Relaxed structures from a DFT study of the etch step *HfF4 + *O + HF(g) + H2O(g) → *HfF4-F + *O-H + H2O(g) (HF splitting its H-F bond over HfF4 and O, with H2O as the proton's relay) on amorphous HfO2 with 6.7 F per nm²

They can include metastable forms and reference structures, such as a clean host or a free molecule. Learned potentials proposed many of the starting structures, and made any amorphous part.

A slab (F9H9Hf28O56), relaxed in r2SCAN+rVV10 with the first 49 atoms held:
102
Lattice="11.0452 0 0 -0.3012 10.8186 0 0 0 27.5" pbc="T T F"
H 3.936 6.808 6
O 4.147 7.473 6.655
H 0.503 1.544 7.021
H 2.618 3.776 7.005
O 1.034 0.885 7.479
O 1.971 3.436 7.627
H 6.892 8.544 7.691
O 1.544 9.102 7.869
O 9.528 8.735 8.066
Hf 3.057 7.979 8.209
H 4.377 10.627 8.22
O 2.018 6.307 8.3
O 4.565 9.685 8.312
O 6.901 8.257 8.61
Hf -0.088 9.996 8.559
O 10.165 4.413 8.75
Hf 2.333 1.742 8.914
O 4.261 1.958 8.916
Hf 1.026 4.792 8.981
H 6.879 6.044 8.958
O 9.872 0.572 9.287
O 6.962 5.309 9.578
O 7.571 2.533 9.751
Hf 8.725 8.243 9.782
O 1.72 0.124 9.932
Hf 5.617 9.168 10.042
O 1.548 3.061 10.13
Hf 8.717 4.309 10.109
O 3.958 7.954 10.117
Hf 5.618 2.347 10.356
O 9.403 6.454 10.389
O 10.53 9.066 10.431
O 5.564 0.263 10.567
Hf 8.797 1.012 10.78
O 7.66 9.826 10.836
O 0.983 5.385 10.872
O 5.046 4.194 10.951
O 6.887 7.56 10.973
O 9.74 2.813 11.215
Hf 6.206 5.764 11.69
O 1.466 8.172 11.661
Hf 0.733 10.249 11.7
Hf -0.152 6.857 11.828
Hf 0.517 3.438 11.92
O 7.726 4.499 11.956
O 4.279 2.079 12.061
O 6.846 1.814 12.203
Hf 3.387 7.977 12.179
O 5.192 9.052 12.168
O 9.955 0.182 12.254
O 0.981 1.502 12.352
O 4.181 6.145 12.364
O 10.296 5.047 12.607
O 2.769 10.198 12.584
Hf 5.181 0.32 12.656
Hf 7.388 8.719 12.744
Hf 4.025 3.966 12.806
O 9.409 8.112 12.808
O 2.037 4.124 13.185
O 6.839 6.848 13.403
O 6.707 10.448 13.53
Hf 7.358 3.139 13.644
O 5.766 4.376 13.666
O 0.409 9.893 13.715
O 0.408 6.861 13.93
Hf 10.726 1.067 13.981
O -0.055 3.146 14.238
O 2.987 8.109 14.241
O 8.791 1.758 14.317
O 3.763 2.768 14.533
O 4.416 0.128 14.57
Hf 10.303 5.119 14.587
O 8.312 4.715 14.744
Hf 10.138 8.595 14.753
Hf 2.183 10.126 14.756
O 7.925 8.649 14.921
O 1.519 1.197 15.024
O 6.389 1.809 15.089
Hf 1.893 3.317 15.115
Hf 7.526 6.576 15.233
Hf 7.877 0.18 15.26
O 9.576 10.502 15.333
O 3.32 5.252 15.371
Hf 1.908 6.87 15.396
H 5.056 10.08 15.459
O 9.501 6.794 15.619
O 0.853 5.031 15.834
F 5.534 7.251 15.83
O 0.955 8.631 15.856
Hf 4.563 1.687 15.978
O 5.779 9.946 16.144
H 5.789 8.996 16.327
F 3.292 0.053 16.632
F 5.186 3.655 16.651
Hf 4.625 5.586 16.782
F 2.834 2.713 16.878
F 6.776 5.609 16.912
F 3.186 7.155 17.037
F 7.832 0.757 17.257
H 6.703 1.076 17.624
F 5.673 1.337 17.792
F 4.175 5.313 18.595

A slab (F9H9Hf28O56), relaxed in r2SCAN+rVV10 with the first 49 atoms held:
102
Lattice="11.0452 0 0 -0.3012 10.8186 0 0 0 27.5" pbc="T T F"
H 3.936 6.808 6
O 4.147 7.473 6.655
H 0.503 1.544 7.021
H 2.618 3.776 7.005
O 1.034 0.885 7.479
O 1.971 3.436 7.627
H 6.892 8.544 7.691
O 1.544 9.102 7.869
O 9.528 8.735 8.066
Hf 3.057 7.979 8.209
H 4.377 10.627 8.22
O 2.018 6.307 8.3
O 4.565 9.685 8.312
O 6.901 8.257 8.61
Hf -0.088 9.996 8.559
O 10.165 4.413 8.75
Hf 2.333 1.742 8.914
O 4.261 1.958 8.916
Hf 1.026 4.792 8.981
H 6.879 6.044 8.958
O 9.872 0.572 9.287
O 6.962 5.309 9.578
O 7.571 2.533 9.751
Hf 8.725 8.243 9.782
O 1.72 0.124 9.932
Hf 5.617 9.168 10.042
O 1.548 3.061 10.13
Hf 8.717 4.309 10.109
O 3.958 7.954 10.117
Hf 5.618 2.347 10.356
O 9.403 6.454 10.389
O 10.53 9.066 10.431
O 5.564 0.263 10.567
Hf 8.797 1.012 10.78
O 7.66 9.826 10.836
O 0.983 5.385 10.872
O 5.046 4.194 10.951
O 6.887 7.56 10.973
O 9.74 2.813 11.215
Hf 6.206 5.764 11.69
O 1.466 8.172 11.661
Hf 0.733 10.249 11.7
Hf -0.152 6.857 11.828
Hf 0.517 3.438 11.92
O 7.726 4.499 11.956
O 4.279 2.079 12.061
O 6.846 1.814 12.203
Hf 3.387 7.977 12.179
O 5.192 9.052 12.168
O 9.96 0.185 12.258
O 0.99 1.502 12.348
O 4.185 6.149 12.364
O 10.291 5.046 12.607
O 2.796 10.207 12.582
Hf 5.131 0.306 12.661
Hf 7.387 8.708 12.733
Hf 4.023 3.966 12.8
O 9.411 8.116 12.793
O 2.039 4.137 13.181
O 6.849 6.841 13.391
O 6.68 10.446 13.52
Hf 7.379 3.166 13.623
O 5.77 4.374 13.655
O 0.425 9.902 13.717
O 0.401 6.864 13.926
Hf 10.751 1.078 13.987
O -0.04 3.157 14.24
O 2.962 8.11 14.229
O 8.815 1.79 14.301
O 3.777 2.816 14.541
O 4.44 0.182 14.606
Hf 10.292 5.133 14.589
Hf 10.138 8.615 14.747
O 8.301 4.742 14.751
Hf 2.222 10.123 14.75
O 7.911 8.674 14.873
O 1.549 1.203 15.021
Hf 1.906 3.337 15.124
Hf 7.86 0.185 15.17
O 6.465 1.835 15.183
Hf 7.513 6.62 15.239
O 9.568 10.525 15.333
O 3.294 5.271 15.417
Hf 1.888 6.88 15.404
O 9.494 6.825 15.615
O 0.833 5.045 15.843
F 5.518 7.244 15.778
O 0.93 8.626 15.863
Hf 4.605 1.703 15.966
F 2.946 10.665 16.645
F 5.199 3.696 16.667
Hf 4.643 5.627 16.779
F 2.826 2.696 16.868
F 6.794 5.666 16.939
F 6.75 10.403 16.89
F 3.207 7.248 17.02
H 4.021 9.467 17.848
H 5.596 9.694 17.771
F 5.064 1.302 17.934
H 5.007 0.067 18.286
O 4.792 9.795 18.349
F 4.215 5.448 18.613

A slab (F9H9Hf28O56), relaxed in r2SCAN+rVV10 with the first 49 atoms held:
102
Lattice="11.0452 0 0 -0.3012 10.8186 0 0 0 27.5" pbc="T T F"
H 3.936 6.808 6
O 4.147 7.473 6.655
H 0.503 1.544 7.021
H 2.618 3.776 7.005
O 1.034 0.885 7.479
O 1.971 3.436 7.627
H 6.892 8.544 7.691
O 1.544 9.102 7.869
O 9.528 8.735 8.066
Hf 3.057 7.979 8.209
H 4.377 10.627 8.22
O 2.018 6.307 8.3
O 4.565 9.685 8.312
O 6.901 8.257 8.61
Hf -0.088 9.996 8.559
O 10.165 4.413 8.75
Hf 2.333 1.742 8.914
O 4.261 1.958 8.916
Hf 1.026 4.792 8.981
H 6.879 6.044 8.958
O 9.872 0.572 9.287
O 6.962 5.309 9.578
O 7.571 2.533 9.751
Hf 8.725 8.243 9.782
O 1.72 0.124 9.932
Hf 5.617 9.168 10.042
O 1.548 3.061 10.13
Hf 8.717 4.309 10.109
O 3.958 7.954 10.117
Hf 5.618 2.347 10.356
O 9.403 6.454 10.389
O 10.53 9.066 10.431
O 5.564 0.263 10.567
Hf 8.797 1.012 10.78
O 7.66 9.826 10.836
O 0.983 5.385 10.872
O 5.046 4.194 10.951
O 6.887 7.56 10.973
O 9.74 2.813 11.215
Hf 6.206 5.764 11.69
O 1.466 8.172 11.661
Hf 0.733 10.249 11.7
Hf -0.152 6.857 11.828
Hf 0.517 3.438 11.92
O 7.726 4.499 11.956
O 4.279 2.079 12.061
O 6.846 1.814 12.203
Hf 3.387 7.977 12.179
O 5.192 9.052 12.168
O 9.977 0.175 12.241
O 0.993 1.508 12.349
O 4.187 6.148 12.364
O 10.289 5.046 12.607
O 2.788 10.196 12.584
Hf 5.158 0.308 12.661
Hf 7.386 8.719 12.744
Hf 4.022 3.966 12.798
O 9.411 8.121 12.801
O 2.034 4.135 13.18
O 6.863 6.84 13.393
O 6.696 10.455 13.543
Hf 7.372 3.157 13.622
O 5.764 4.373 13.658
O 0.426 9.902 13.723
O 0.395 6.865 13.931
Hf 10.745 1.072 13.972
O 8.804 1.765 14.249
O -0.054 3.155 14.247
O 2.966 8.1 14.235
O 3.767 2.793 14.528
O 4.434 0.168 14.575
Hf 10.284 5.135 14.587
O 8.298 4.721 14.774
Hf 10.139 8.606 14.751
Hf 2.224 10.119 14.757
O 7.914 8.672 14.898
O 1.53 1.209 15.022
Hf 1.896 3.339 15.114
Hf 7.875 0.2 15.228
O 6.438 1.834 15.172
Hf 7.497 6.616 15.245
O 9.578 10.524 15.347
O 3.288 5.222 15.397
Hf 1.895 6.87 15.406
O 9.487 6.816 15.619
O 0.822 5.036 15.847
F 5.49 7.171 15.751
Hf 4.546 1.668 15.942
O 0.944 8.624 15.865
F 3.268 0.021 16.625
F 5.185 3.625 16.719
Hf 4.625 5.578 16.781
F 6.439 10.252 16.788
F 2.823 2.696 16.874
F 6.781 5.614 16.932
F 3.165 7.128 17.048
O 8.413 1.498 17.126
H 7.948 2.346 17.103
H 9.331 1.669 17.359
H 6.108 0.255 17.481
F 5.512 1.066 17.804
F 4.242 5.361 18.623

A slab (F9H9Hf28O56), relaxed in r2SCAN+rVV10 with the first 49 atoms held:
102
Lattice="11.0452 0 0 -0.3012 10.8186 0 0 0 27.5" pbc="T T F"
H 3.936 6.808 6
O 4.147 7.473 6.655
H 0.503 1.544 7.021
H 2.618 3.776 7.005
O 1.034 0.885 7.479
O 1.971 3.436 7.627
H 6.892 8.544 7.691
O 1.544 9.102 7.869
O 9.528 8.735 8.066
Hf 3.057 7.979 8.209
H 4.377 10.627 8.22
O 2.018 6.307 8.3
O 4.565 9.685 8.312
O 6.901 8.257 8.61
Hf -0.088 9.996 8.559
O 10.165 4.413 8.75
Hf 2.333 1.742 8.914
O 4.261 1.958 8.916
Hf 1.026 4.792 8.981
H 6.879 6.044 8.958
O 9.872 0.572 9.287
O 6.962 5.309 9.578
O 7.571 2.533 9.751
Hf 8.725 8.243 9.782
O 1.72 0.124 9.932
Hf 5.617 9.168 10.042
O 1.548 3.061 10.13
Hf 8.717 4.309 10.109
O 3.958 7.954 10.117
Hf 5.618 2.347 10.356
O 9.403 6.454 10.389
O 10.53 9.066 10.431
O 5.564 0.263 10.567
Hf 8.797 1.012 10.78
O 7.66 9.826 10.836
O 0.983 5.385 10.872
O 5.046 4.194 10.951
O 6.887 7.56 10.973
O 9.74 2.813 11.215
Hf 6.206 5.764 11.69
O 1.466 8.172 11.661
Hf 0.733 10.249 11.7
Hf -0.152 6.857 11.828
Hf 0.517 3.438 11.92
O 7.726 4.499 11.956
O 4.279 2.079 12.061
O 6.846 1.814 12.203
Hf 3.387 7.977 12.179
O 5.192 9.052 12.168
O 9.973 0.18 12.251
O 0.997 1.501 12.358
O 4.194 6.145 12.374
O 10.29 5.042 12.602
O 2.798 10.206 12.574
Hf 5.133 0.303 12.654
Hf 7.388 8.705 12.731
Hf 4.048 3.942 12.849
O 9.403 8.123 12.801
O 2.064 4.095 13.176
O 6.864 6.836 13.39
O 6.701 10.462 13.492
Hf 7.431 3.181 13.585
O 5.795 4.363 13.671
O 0.43 9.903 13.722
O 0.388 6.87 13.915
Hf 10.765 1.072 13.992
O -0.042 3.16 14.237
O 2.957 8.108 14.223
O 8.837 1.765 14.278
O 4.463 0.129 14.6
Hf 10.29 5.144 14.585
O 3.783 2.73 14.678
Hf 2.234 10.101 14.744
O 8.308 4.745 14.761
Hf 10.139 8.612 14.756
O 7.88 8.692 14.899
Hf 7.863 0.178 15.147
O 1.529 1.195 15.071
O 6.53 1.925 15.066
Hf 1.898 3.317 15.14
Hf 7.493 6.611 15.246
O 3.303 5.239 15.349
Hf 1.89 6.858 15.397
O 9.566 10.517 15.361
O 9.478 6.834 15.614
F 5.483 7.181 15.745
O 0.825 5.068 15.825
O 0.924 8.611 15.857
Hf 4.834 1.594 15.963
F 6.245 10.789 16.638
F 5.143 3.638 16.693
F 2.879 10.621 16.652
Hf 4.615 5.58 16.767
F 6.765 5.616 16.921
F 3.143 7.123 17.04
F 2.368 2.984 17.093
H 2.426 0.366 18.049
F 4.774 1.46 17.992
H 2.216 1.909 18.187
H 3.561 1.249 18.609
F 4.219 5.365 18.609
O 2.522 1.102 18.708

A slab (F9H7Hf28O55), relaxed in r2SCAN+rVV10 with the first 49 atoms held:
99
Lattice="11.0452 0 0 -0.3012 10.8186 0 0 0 27.5" pbc="T T F"
H 3.936 6.808 6
O 4.147 7.473 6.655
H 0.503 1.544 7.021
H 2.618 3.776 7.005
O 1.034 0.885 7.479
O 1.971 3.436 7.627
H 6.892 8.544 7.691
O 1.544 9.102 7.869
O 9.528 8.735 8.066
Hf 3.057 7.979 8.209
H 4.377 10.627 8.22
O 2.018 6.307 8.3
O 4.565 9.685 8.312
O 6.901 8.257 8.61
Hf -0.088 9.996 8.559
O 10.165 4.413 8.75
Hf 2.333 1.742 8.914
O 4.261 1.958 8.916
Hf 1.026 4.792 8.981
H 6.879 6.044 8.958
O 9.872 0.572 9.287
O 6.962 5.309 9.578
O 7.571 2.533 9.751
Hf 8.725 8.243 9.782
O 1.72 0.124 9.932
Hf 5.617 9.168 10.042
O 1.548 3.061 10.13
Hf 8.717 4.309 10.109
O 3.958 7.954 10.117
Hf 5.618 2.347 10.356
O 9.403 6.454 10.389
O 10.53 9.066 10.431
O 5.564 0.263 10.567
Hf 8.797 1.012 10.78
O 7.66 9.826 10.836
O 0.983 5.385 10.872
O 5.046 4.194 10.951
O 6.887 7.56 10.973
O 9.74 2.813 11.215
Hf 6.206 5.764 11.69
O 1.466 8.172 11.661
Hf 0.733 10.249 11.7
Hf -0.152 6.857 11.828
Hf 0.517 3.438 11.92
O 7.726 4.499 11.956
O 4.279 2.079 12.061
O 6.846 1.814 12.203
Hf 3.387 7.977 12.179
O 5.192 9.052 12.168
O 9.986 0.195 12.239
O 1.031 1.519 12.438
O 4.187 6.159 12.36
O 10.278 5.046 12.597
O 2.798 10.174 12.577
Hf 5.176 0.324 12.677
Hf 7.382 8.704 12.733
Hf 4.008 3.954 12.798
O 9.421 8.147 12.787
O 2.023 4.21 13.159
O 6.866 6.835 13.389
O 6.704 10.445 13.498
Hf 7.335 3.166 13.644
O 5.741 4.388 13.648
O 0.454 9.949 13.74
O 0.383 6.871 13.921
Hf 10.677 1.102 13.968
O -0.022 3.183 14.248
O 2.966 8.076 14.25
O 8.806 1.817 14.296
O 3.69 2.768 14.51
O 4.456 0.111 14.59
Hf 10.244 5.141 14.576
Hf 10.127 8.625 14.738
Hf 2.308 9.977 14.698
O 8.268 4.75 14.766
O 7.9 8.682 14.875
O 6.42 1.829 15.081
Hf 1.924 3.482 15.128
Hf 7.831 0.185 15.194
O 1.39 1.234 15.253
Hf 7.482 6.64 15.256
O 9.561 10.541 15.317
O 3.234 5.241 15.407
Hf 1.834 6.861 15.449
O 9.476 6.84 15.6
F 5.448 7.179 15.685
O 0.769 5.101 15.873
O 0.922 8.623 15.855
Hf 4.596 1.651 16.007
H 1.377 1.026 16.199
F 5.183 3.718 16.536
F 2.816 10.79 16.549
Hf 4.618 5.613 16.785
F 2.767 2.74 16.859
F 6.755 10.534 16.878
F 6.758 5.715 16.969
F 3.142 7.156 17.041
F 5.108 1.39 17.82
F 4.229 5.364 18.609
